Relaxed structures: F-43m BP(110) on Ia-3 Dy2O3(110)

6 cells of BP(110) on 1 of Dy2O3(110), with [1-10] along [1-1-1]; the film is strained by −4.7% and −4.7% in the plane and +1.8% along its normal. The learned potential PET-MAD placed the film on the substrate, for up to three pairs of terminations. DFT then relaxed up to 6 Å on each side of the interface, with the rest of the substrate held and the rest of the film rigid, and the same atoms of each slab alone.

The interface (84 B, 40 Dy, 60 O and 84 P atoms), relaxed in r2SCAN+rVV10:
268
Lattice="9.1537 0 0 -3.0512 8.6302 0 0 0 53.76" pbc="T T F"
O 5.145 0.819 6.519
O 5.414 7.994 6.53
Dy 1.732 5.115 6.562
O 3.921 5.131 6.601
O -0.434 5.513 6.727
Dy 4.372 2.923 6.764
Dy -1.75 7.255 6.78
Dy 7.298 1.181 6.94
O 2.042 3.065 6.851
O 6.482 3.267 6.915
Dy 4.388 6.594 8.145
O -0.758 8.537 8.149
O 2.034 6.392 8.275
O -0.49 2.267 8.433
Dy -1.495 4.277 8.399
Dy 1.499 8.612 8.465
O 6.594 6.322 8.552
O 6.784 0.093 8.8
Dy 1.683 2.012 8.751
O 4.015 2.174 8.79
O 6.587 3.245 10.214
O 4.064 5.603 10.191
Dy -1.329 7.393 10.166
O -0.474 5.253 10.297
Dy 7.806 1.363 10.377
Dy 1.725 5.671 10.393
O 2.048 3.466 10.462
O 0.833 7.826 10.536
O 0.847 0.788 10.553
Dy 4.392 3.39 10.615
O 3.904 8.624 11.928
Dy 7.432 4.454 12.007
O -2.324 6.708 12.016
O 3.779 1.839 12.159
Dy 1.526 2.158 12.248
Dy 4.577 6.473 12.248
O -0.727 2.476 12.336
O 2.324 6.237 12.479
Dy 1.722 8.491 12.488
O 5.25 4.321 12.567
Dy 7.825 0.94 13.875
O 0.997 0.856 14.039
O 2.199 3.51 13.951
O -0.852 5.114 13.961
Dy 4.38 2.958 14.116
Dy -1.722 7.273 14.116
O 0.475 7.698 14.193
O 5.628 1.086 14.281
O 5.106 7.374 14.271
Dy 1.329 5.533 14.357
Dy 1.329 2.297 15.744
O 5.375 4.233 15.665
O 8.157 2.112 15.753
O 2.577 6.612 15.896
Dy 4.577 0 15.985
Dy -1.526 4.315 15.985
O 3.526 2.018 16.073
Dy 4.774 6.334 16.225
O -2.054 6.518 16.216
O 0.727 4.397 16.304
Dy 4.774 3.097 17.612
O 0.997 1.256 17.698
O 0.475 7.545 17.688
O 5.628 0.932 17.776
Dy 7.825 1.357 17.853
Dy 1.722 5.672 17.853
O 5.106 7.774 17.93
O 6.955 3.516 18.008
O 3.904 5.12 18.018
Dy -1.722 7.691 18.094
O 0.885 4.263 19.392
Dy 4.383 0.131 19.485
O 3.823 2.41 19.557
O 6.817 6.16 19.632
Dy 4.571 6.468 19.722
Dy 1.561 2.124 19.761
O 2.335 6.791 19.784
Dy -1.299 4.191 19.925
O 8.43 1.902 19.964
O -0.841 8.624 19.952
Dy 1.791 5.244 21.345
O 5.27 0.833 21.489
O 4.097 5.116 21.472
O 5.137 7.815 21.526
O 6.631 3.387 21.65
Dy -1.763 7.26 21.596
Dy 4.423 2.957 21.667
O -0.404 5.434 21.676
Dy 7.475 1.254 21.818
O 2.158 3.032 21.85
O 2.341 0.165 22.736
O 2.175 6.589 22.969
O -0.388 2.29 23.166
O 6.524 6.086 23.203
Dy 4.419 6.51 23.222
Dy -1.401 4.363 23.297
Dy 1.388 8.532 23.297
Dy 1.642 1.91 23.66
O 4.324 2.112 24.099
O 6.493 0.118 24.337
B 4.576 2.658 25.427
P 6.191 3.756 25.626
P 3.151 3.975 25.615
P 6.256 8.08 25.576
P 0.106 3.859 25.738
P 3.307 7.946 25.708
P 0.1 8.124 25.752
B 4.797 6.926 25.886
B 7.726 2.841 26.142
B -1.419 7.135 26.115
B 1.667 7.17 26.087
B 1.686 2.971 26.208
P 4.689 1.602 27.263
B 0.168 0.4 27.386
B 6.186 0.43 27.373
P 7.763 1.487 27.434
B 6.24 4.704 27.404
B 3.172 4.774 27.445
P 4.733 5.857 27.411
B 3.199 0.476 27.48
P 1.66 1.568 27.471
B 0.146 4.809 27.494
P -1.417 5.857 27.474
P 1.678 5.917 27.495
B 4.708 2.585 28.995
P 6.235 3.683 29.044
P 3.183 8.025 29.041
P 6.238 8.011 29.049
B 1.661 2.604 29.119
B 7.764 2.57 29.077
P 0.132 3.704 29.081
P 3.193 3.707 29.056
B -1.392 6.902 29.109
B 1.656 6.925 29.128
B 4.711 6.892 29.062
P 0.13 8.03 29.085
B 0.135 0.424 30.694
B 3.187 0.436 30.71
B 6.24 0.434 30.687
P 1.659 1.538 30.716
P 4.712 1.548 30.665
P 7.769 1.538 30.705
B 0.134 4.746 30.712
B 3.194 4.744 30.698
B 6.237 4.735 30.688
P -1.393 5.851 30.715
P 1.665 5.853 30.717
P 4.716 5.861 30.697
B 1.668 2.585 32.329
B 4.719 2.585 32.329
B 7.77 2.585 32.329
P 0.143 3.698 32.329
P 3.194 3.698 32.329
P 6.245 3.698 32.329
B -1.384 6.9 32.329
B 1.668 6.9 32.329
B 4.719 6.9 32.329
P 0.143 8.013 32.329
P 3.194 8.013 32.329
P 6.245 8.013 32.329
B 0.142 0.427 33.958
B 3.193 0.427 33.958
B 6.244 0.427 33.958
P 1.668 1.541 33.958
P 4.72 1.541 33.958
P 7.771 1.541 33.958
B 0.142 4.742 33.958
B 3.193 4.742 33.958
B 6.244 4.742 33.958
P -1.383 5.856 33.958
P 1.668 5.856 33.958
P 4.72 5.856 33.958
B 1.668 2.585 35.587
B 4.719 2.585 35.587
B 7.77 2.585 35.587
P 0.143 3.698 35.587
P 3.194 3.698 35.587
P 6.245 3.698 35.587
B -1.384 6.9 35.587
B 1.668 6.9 35.587
B 4.719 6.9 35.587
P 0.143 8.013 35.587
P 3.194 8.013 35.587
P 6.245 8.013 35.587
B 0.142 0.427 37.216
B 3.193 0.427 37.216
B 6.244 0.427 37.216
P 1.668 1.541 37.216
P 4.72 1.541 37.216
P 7.771 1.541 37.216
B 0.142 4.742 37.216
B 3.193 4.742 37.216
B 6.244 4.742 37.216
P -1.383 5.856 37.216
P 1.668 5.856 37.216
P 4.72 5.856 37.216
B 1.668 2.585 38.846
B 4.719 2.585 38.846
B 7.77 2.585 38.846
P 0.143 3.698 38.846
P 3.194 3.698 38.846
P 6.245 3.698 38.846
B -1.384 6.9 38.846
B 1.668 6.9 38.846
B 4.719 6.9 38.846
P 0.143 8.013 38.846
P 3.194 8.013 38.846
P 6.245 8.013 38.846
B 0.142 0.427 40.475
B 3.193 0.427 40.475
B 6.244 0.427 40.475
P 1.668 1.541 40.475
P 4.72 1.541 40.475
P 7.771 1.541 40.475
B 0.142 4.742 40.475
B 3.193 4.742 40.475
B 6.244 4.742 40.475
P -1.383 5.856 40.475
P 1.668 5.856 40.475
P 4.72 5.856 40.475
B 1.668 2.585 42.104
B 4.719 2.585 42.104
B 7.77 2.585 42.104
P 0.143 3.698 42.104
P 3.194 3.698 42.104
P 6.245 3.698 42.104
B -1.384 6.9 42.104
B 1.668 6.9 42.104
B 4.719 6.9 42.104
P 0.143 8.013 42.104
P 3.194 8.013 42.104
P 6.245 8.013 42.104
B 0.143 0.428 43.717
B 3.194 0.428 43.717
B 6.246 0.428 43.717
P 1.669 1.547 43.744
P 4.72 1.547 43.744
P 7.771 1.547 43.744
B 0.143 4.743 43.717
B 3.194 4.743 43.717
B 6.246 4.743 43.717
P -1.382 5.862 43.744
P 1.669 5.862 43.744
P 4.72 5.862 43.744
B 1.667 2.591 45.4
B 4.718 2.591 45.4
B 7.769 2.591 45.4
P 0.141 3.705 45.357
P 3.192 3.705 45.357
P 6.243 3.705 45.357
B -1.385 6.906 45.4
B 1.667 6.906 45.4
B 4.718 6.906 45.4
P 0.141 8.02 45.357
P 3.192 8.02 45.357
P 6.243 8.02 45.357
B 0.139 0.723 46.684
B 3.19 0.723 46.684
B 6.242 0.723 46.684
B 0.139 5.038 46.684
B 3.19 5.038 46.684
B 6.242 5.038 46.684
P 1.665 1.665 47.213
P 4.716 1.665 47.213
P 7.767 1.665 47.213
P -1.387 5.98 47.213
P 1.665 5.98 47.213
P 4.716 5.98 47.213

The strained slab of F-43m BP(110) alone (84 B and 84 P atoms), relaxed in r2SCAN+rVV10:
168
Lattice="9.1537 0 0 -3.0512 8.6302 0 0 0 35.84" pbc="T T F"
P 0.183 3.863 7.092
P 3.234 3.863 7.092
P 6.285 3.864 7.091
P -2.869 8.178 7.092
P 0.183 8.178 7.092
P 3.235 8.178 7.092
B 1.708 2.909 7.631
B 4.76 2.909 7.631
B 7.811 2.908 7.631
B -1.343 7.224 7.631
B 1.709 7.223 7.631
B 4.76 7.223 7.631
B 0.182 0.454 8.929
B 3.234 0.454 8.93
B 6.285 0.454 8.929
B 0.182 4.769 8.929
B 3.233 4.769 8.93
B 6.285 4.769 8.929
P 1.708 1.567 8.961
P 4.759 1.567 8.961
P 7.81 1.567 8.961
P -1.343 5.882 8.961
P 1.708 5.882 8.961
P 4.76 5.882 8.961
B 1.707 2.607 10.608
B 4.758 2.607 10.609
B 7.81 2.607 10.608
P 0.182 3.722 10.574
P 3.233 3.722 10.574
P 6.284 3.722 10.574
B -1.344 6.923 10.609
B 1.707 6.922 10.609
B 4.758 6.922 10.609
P 0.182 8.037 10.574
P 3.233 8.037 10.574
P 6.284 8.037 10.574
B 0.182 0.446 12.215
B 3.233 0.446 12.215
B 6.284 0.446 12.215
P 1.707 1.557 12.224
P 4.758 1.557 12.224
P 7.81 1.557 12.224
B 0.182 4.761 12.215
B 3.233 4.761 12.215
B 6.284 4.761 12.215
P -1.344 5.872 12.224
P 1.707 5.872 12.224
P 4.759 5.872 12.224
B 1.706 2.602 13.846
B 4.757 2.602 13.846
B 7.808 2.602 13.846
P 0.181 3.716 13.846
P 3.232 3.716 13.846
P 6.284 3.716 13.846
B -1.345 6.918 13.846
B 1.706 6.918 13.846
B 4.757 6.918 13.846
P 0.181 8.031 13.846
P 3.232 8.031 13.846
P 6.284 8.031 13.846
B 0.18 0.445 15.475
B 3.232 0.445 15.475
B 6.283 0.445 15.475
P 1.707 1.558 15.475
P 4.758 1.558 15.475
P 7.809 1.558 15.475
B 0.18 4.76 15.475
B 3.232 4.76 15.475
B 6.283 4.76 15.475
P -1.344 5.873 15.475
P 1.707 5.873 15.475
P 4.758 5.873 15.475
B 1.706 2.602 17.104
B 4.757 2.602 17.104
B 7.808 2.602 17.104
P 0.181 3.716 17.104
P 3.232 3.716 17.104
P 6.284 3.716 17.104
B -1.345 6.918 17.104
B 1.706 6.918 17.104
B 4.757 6.918 17.104
P 0.181 8.031 17.104
P 3.232 8.031 17.104
P 6.284 8.031 17.104
B 0.18 0.445 18.733
B 3.232 0.445 18.733
B 6.283 0.445 18.733
P 1.707 1.558 18.733
P 4.758 1.558 18.733
P 7.809 1.558 18.733
B 0.18 4.76 18.733
B 3.232 4.76 18.733
B 6.283 4.76 18.733
P -1.344 5.873 18.733
P 1.707 5.873 18.733
P 4.758 5.873 18.733
B 1.706 2.602 20.363
B 4.757 2.602 20.363
B 7.808 2.602 20.363
P 0.181 3.716 20.363
P 3.232 3.716 20.363
P 6.284 3.716 20.363
B -1.345 6.918 20.363
B 1.706 6.918 20.363
B 4.757 6.918 20.363
P 0.181 8.031 20.363
P 3.232 8.031 20.363
P 6.284 8.031 20.363
B 0.18 0.445 21.992
B 3.232 0.445 21.992
B 6.283 0.445 21.992
P 1.707 1.558 21.992
P 4.758 1.558 21.992
P 7.809 1.558 21.992
B 0.18 4.76 21.992
B 3.232 4.76 21.992
B 6.283 4.76 21.992
P -1.344 5.873 21.992
P 1.707 5.873 21.992
P 4.758 5.873 21.992
B 1.706 2.602 23.621
B 4.757 2.602 23.621
B 7.808 2.602 23.621
P 0.181 3.716 23.621
P 3.232 3.716 23.621
P 6.284 3.716 23.621
B -1.345 6.918 23.621
B 1.706 6.918 23.621
B 4.757 6.918 23.621
P 0.181 8.031 23.621
P 3.232 8.031 23.621
P 6.284 8.031 23.621
B 0.182 0.446 25.234
B 3.233 0.446 25.234
B 6.284 0.446 25.234
B 0.182 4.761 25.234
B 3.233 4.761 25.234
B 6.284 4.761 25.234
P 1.708 1.565 25.261
P 4.759 1.565 25.261
P 7.81 1.565 25.261
P -1.344 5.88 25.261
P 1.708 5.88 25.261
P 4.759 5.88 25.261
B 1.705 2.609 26.917
B 4.756 2.609 26.917
B 7.808 2.609 26.917
P 0.179 3.723 26.874
P 3.23 3.723 26.874
P 6.282 3.723 26.874
B -1.346 6.924 26.917
B 1.705 6.924 26.917
B 4.756 6.924 26.917
P 0.179 8.038 26.874
P 3.23 8.038 26.874
P 6.282 8.038 26.874
B 0.177 0.741 28.201
B 3.229 0.741 28.201
B 6.28 0.741 28.201
B 0.178 5.056 28.201
B 3.229 5.056 28.201
B 6.28 5.056 28.201
P 1.703 1.682 28.73
P 4.754 1.682 28.73
P 7.806 1.682 28.73
P -1.348 5.997 28.73
P 1.703 5.997 28.73
P 4.754 5.997 28.73

The interface (84 B, 40 Dy, 60 O and 84 P atoms), relaxed in r2SCAN+rVV10:
268
Lattice="9.1537 0 0 -3.0512 8.6302 0 0 0 56" pbc="T T F"
O 3.824 2.335 7.431
O 0.855 4.252 7.37
Dy 4.31 0.214 7.556
O 6.643 5.915 7.588
O 2.444 6.97 7.628
Dy 1.538 2.22 7.737
Dy 4.603 6.518 7.766
O -0.663 1.954 7.94
Dy -1.241 4.162 7.914
O 2.265 0.017 7.979
Dy 1.72 5.336 9.081
O 5.244 7.819 9.319
O 5.243 0.812 9.38
O 4.033 5.219 9.358
Dy -1.712 7.254 9.395
Dy 4.401 2.991 9.471
O 6.592 3.377 9.616
O -0.466 5.39 9.616
Dy 7.465 1.255 9.721
O 2.08 3.1 9.656
O -0.734 8.53 11.031
O 2.052 6.427 11.107
Dy 4.372 6.618 11.151
O -0.462 2.306 11.296
Dy 4.572 0 11.383
Dy -1.512 4.323 11.371
O 6.577 6.33 11.434
Dy 1.731 2.022 11.599
O 4.048 2.21 11.599
O 6.841 0.073 11.694
Dy -1.329 7.412 12.996
O 6.577 3.229 13.071
O 4.048 5.572 13.082
Dy 7.825 1.357 13.237
O -0.475 5.248 13.16
Dy 1.722 5.672 13.237
O 2.054 3.459 13.313
O 0.852 0.805 13.402
O 0.852 7.831 13.391
Dy 4.38 3.375 13.477
O 3.904 8.624 14.785
Dy 7.432 4.454 14.864
O -2.324 6.708 14.874
O 3.779 1.839 15.017
Dy 1.526 2.158 15.105
Dy 4.577 6.473 15.105
O -0.727 2.476 15.194
O 2.324 6.237 15.336
Dy 1.722 8.491 15.346
O 5.25 4.321 15.425
Dy 7.825 0.94 16.733
O 2.199 3.51 16.808
O -0.852 5.114 16.819
O 0.997 0.856 16.897
Dy 4.38 2.958 16.974
Dy -1.722 7.273 16.974
O 5.628 1.086 17.139
O 5.106 7.374 17.128
O 0.475 7.698 17.05
Dy 1.329 5.533 17.214
O 5.375 4.233 18.522
O 8.157 2.112 18.611
Dy 1.329 2.297 18.601
Dy 4.577 0 18.842
Dy -1.526 4.315 18.842
O 2.577 6.612 18.754
O 3.526 2.018 18.93
Dy 4.774 6.334 19.083
O -2.054 6.518 19.073
O 0.727 4.397 19.162
Dy 4.746 3.105 20.45
O 0.467 7.544 20.547
O 5.63 0.93 20.616
O 1.002 1.251 20.555
Dy 7.821 1.323 20.688
Dy 1.727 5.68 20.745
O 6.936 3.516 20.831
O 5.143 7.767 20.765
O 3.904 5.143 20.866
Dy -1.717 7.717 20.945
Dy 4.398 0.143 22.35
O 3.712 2.367 22.253
O 0.793 4.416 22.408
Dy 1.499 2.205 22.631
O 6.927 6.212 22.614
Dy -1.417 4.136 22.713
Dy 4.529 6.545 22.652
O 2.31 6.8 22.674
O 8.409 1.951 22.761
O 2.196 0.043 22.986
O 5.391 0.899 24.124
O 4.005 5.076 24.11
O 5.341 8.027 24.129
Dy 4.358 2.953 24.281
O 6.547 3.387 24.281
Dy 1.843 5.216 24.29
Dy -1.816 7.372 24.372
O 2.073 3.064 24.544
Dy 7.389 1.33 24.596
O 0.082 6.07 25.52
B -0.328 5.791 26.855
P 0.189 1.115 27.038
P -0.903 3.913 27.028
P 3.271 5.403 27.014
P 2.235 8.289 26.958
P 4.288 2.504 27.133
P -1.958 6.814 27.163
B 0.566 2.886 27.506
B 3.626 7.163 27.534
B -1.499 8.582 27.55
B 5.703 1.369 27.581
B 4.665 4.292 27.56
P 0.754 6.146 28.662
B 7.458 3.642 28.843
B 2.35 5.118 28.824
B 1.341 7.955 28.816
P 2.829 0.395 28.867
B 8.471 0.759 28.865
P 6.926 1.838 28.91
B 3.338 2.208 28.875
P 1.81 3.308 28.859
P 5.898 4.71 28.912
B 6.392 6.523 28.911
P 4.85 7.592 28.901
B -0.167 5.819 30.411
B 1.861 0.05 30.525
P 0.31 1.125 30.487
B 5.914 1.484 30.53
P 4.355 2.557 30.496
B 0.835 2.941 30.509
P -0.719 4.012 30.472
B 4.889 4.367 30.531
P 3.331 5.445 30.477
P -1.732 6.874 30.495
B 3.869 7.253 30.533
P 2.309 8.307 30.48
P 2.845 0.405 32.137
B 8.469 0.779 32.122
P 6.913 1.849 32.133
B 3.377 2.213 32.13
P 1.824 3.286 32.128
B 7.455 3.661 32.117
P 5.892 4.722 32.136
B 2.359 5.095 32.118
P 0.798 6.157 32.09
B 6.437 6.529 32.127
P 4.879 7.6 32.132
B 1.342 7.963 32.123
B 1.857 0.06 33.752
P 0.299 1.126 33.752
B 5.925 1.498 33.752
P 4.367 2.565 33.752
B 0.84 2.937 33.752
P -0.718 4.003 33.752
B 4.908 4.375 33.752
P 3.35 5.441 33.752
B -0.177 5.813 33.752
P -1.735 6.88 33.752
B 3.891 7.252 33.752
P 2.333 8.318 33.752
P 2.841 0.407 35.381
B 8.468 0.779 35.381
P 6.91 1.845 35.381
B 3.383 2.217 35.381
P 1.824 3.284 35.381
B 7.451 3.656 35.381
P 5.893 4.722 35.381
B 2.365 5.094 35.381
P 0.807 6.161 35.381
B 6.434 6.532 35.381
P 4.876 7.599 35.381
B 1.348 7.971 35.381
B 1.857 0.06 37.01
P 0.299 1.126 37.01
B 5.925 1.498 37.01
P 4.367 2.565 37.01
B 0.84 2.937 37.01
P -0.718 4.003 37.01
B 4.908 4.375 37.01
P 3.35 5.441 37.01
B -0.177 5.813 37.01
P -1.735 6.88 37.01
B 3.891 7.252 37.01
P 2.333 8.318 37.01
P 2.841 0.407 38.64
B 8.468 0.779 38.64
P 6.91 1.845 38.64
B 3.383 2.217 38.64
P 1.824 3.284 38.64
B 7.451 3.656 38.64
P 5.893 4.722 38.64
B 2.365 5.094 38.64
P 0.807 6.161 38.64
B 6.434 6.532 38.64
P 4.876 7.599 38.64
B 1.348 7.971 38.64
B 1.857 0.06 40.269
P 0.299 1.126 40.269
B 5.925 1.498 40.269
P 4.367 2.565 40.269
B 0.84 2.937 40.269
P -0.718 4.003 40.269
B 4.908 4.375 40.269
P 3.35 5.441 40.269
B -0.177 5.813 40.269
P -1.735 6.88 40.269
B 3.891 7.252 40.269
P 2.333 8.318 40.269
P 2.841 0.407 41.898
B 8.468 0.779 41.898
P 6.91 1.845 41.898
B 3.383 2.217 41.898
P 1.824 3.284 41.898
B 7.451 3.656 41.898
P 5.893 4.722 41.898
B 2.365 5.094 41.898
P 0.807 6.161 41.898
B 6.434 6.532 41.898
P 4.876 7.599 41.898
B 1.348 7.971 41.898
B 1.857 0.06 43.527
P 0.299 1.126 43.527
B 5.925 1.498 43.527
P 4.367 2.565 43.527
B 0.84 2.937 43.527
P -0.718 4.003 43.527
B 4.908 4.375 43.527
P 3.35 5.441 43.527
B -0.177 5.813 43.527
P -1.735 6.88 43.527
B 3.891 7.252 43.527
P 2.333 8.318 43.527
B 8.467 0.777 45.14
B 3.382 2.216 45.14
B 7.45 3.654 45.14
B 2.365 5.093 45.14
B 6.433 6.531 45.14
B 1.348 7.969 45.14
P 2.835 0.404 45.167
P 6.904 1.843 45.167
P 1.818 3.281 45.167
P 5.887 4.719 45.167
P 0.801 6.158 45.167
P 4.87 7.596 45.167
B 1.851 0.059 46.823
P 0.292 1.126 46.78
B 5.919 1.497 46.823
P 4.36 2.564 46.78
B 0.833 2.935 46.823
P -0.726 4.003 46.78
B 4.902 4.374 46.823
P 3.343 5.441 46.78
B -0.184 5.812 46.823
P -1.743 6.88 46.78
B 3.885 7.25 46.823
P 2.326 8.318 46.78
B 8.188 0.683 48.107
B 3.102 2.121 48.107
B 7.171 3.56 48.107
B 2.085 4.998 48.107
B 6.154 6.436 48.107
B 1.068 7.875 48.107
P 2.723 0.369 48.637
P 6.792 1.808 48.637
P 1.706 3.246 48.637
P 5.775 4.684 48.637
P 0.689 6.123 48.637
P 4.758 7.561 48.637
